Relaxed crystal structures

In(OH)3 (Cm), relaxed in r2SCAN+rVV10:
{"group": "Cm", "cell": {"a": 5.703, "b": 10.026, "c": 5.817, "beta": 125.37}, "sites": [["In", "4b", 0, 0.3356, 0], ["O", "2a", 0.5522, 0, 0.2784], ["O", "4b", 0.9561, 0.1773, 0.2124], ["O", "2a", 0.5143, 0, 0.7685], ["O", "4b", 0.0394, 0.189, 0.7372], ["H", "2a", 0.4219, 0, 0.3352], ["H", "4b", 1.0396, 0.1938, 0.4106], ["H", "2a", 0.7179, 0, 0.8482], ["H", "4b", -0.0961, 0.1164, 0.6422]]}

In(OH)3 (P1), relaxed in r2SCAN+rVV10:
{"group": "P1", "cell": {"a": 5.971, "b": 5.538, "c": 5.35, "alpha": 95.92, "beta": 103.31, "gamma": 124.82}, "sites": [["In", "1a", 0.6593, 0.3407, 0], ["In", "1a", 0.3105, 0.6277, -0.0048], ["O", "1a", 0.4006, 0.3711, 0.2166], ["O", "1a", 0.7168, 0.0794, 0.2559], ["O", "1a", 0.1036, 0.7333, 0.2339], ["O", "1a", 0.5582, 0.5862, 0.7728], ["O", "1a", 0.8746, 0.2249, 0.793], ["O", "1a", 0.2554, 0.9035, 0.7767], ["H", "1a", 0.4805, 0.4609, 0.4123], ["H", "1a", 0.8879, 0.1017, 0.2482], ["H", "1a", 0.1614, 0.9304, 0.2068], ["H", "1a", 0.7183, 0.7985, 0.7894], ["H", "1a", 0.8072, 0.1805, 0.5956], ["H", "1a", 0.211, 0.8382, 0.5825]]}

In(OH)3 (Cc), relaxed in r2SCAN+rVV10:
{"group": "Cc", "cell": {"a": 8.868, "b": 5.518, "c": 5.523, "beta": 117.5}, "sites": [["In", "4a", 0, 0.2423, 0], ["O", "4a", 0.0796, 0.1039, 0.7095], ["O", "4a", 0.2475, 0.3951, 0.2514], ["O", "4a", 0.4271, 0.0906, 0.7861], ["H", "4a", 0.0275, 0.2201, 0.5558], ["H", "4a", 0.2345, 0.5041, 0.3786], ["H", "4a", 0.3075, 0.1135, 0.7411]]}
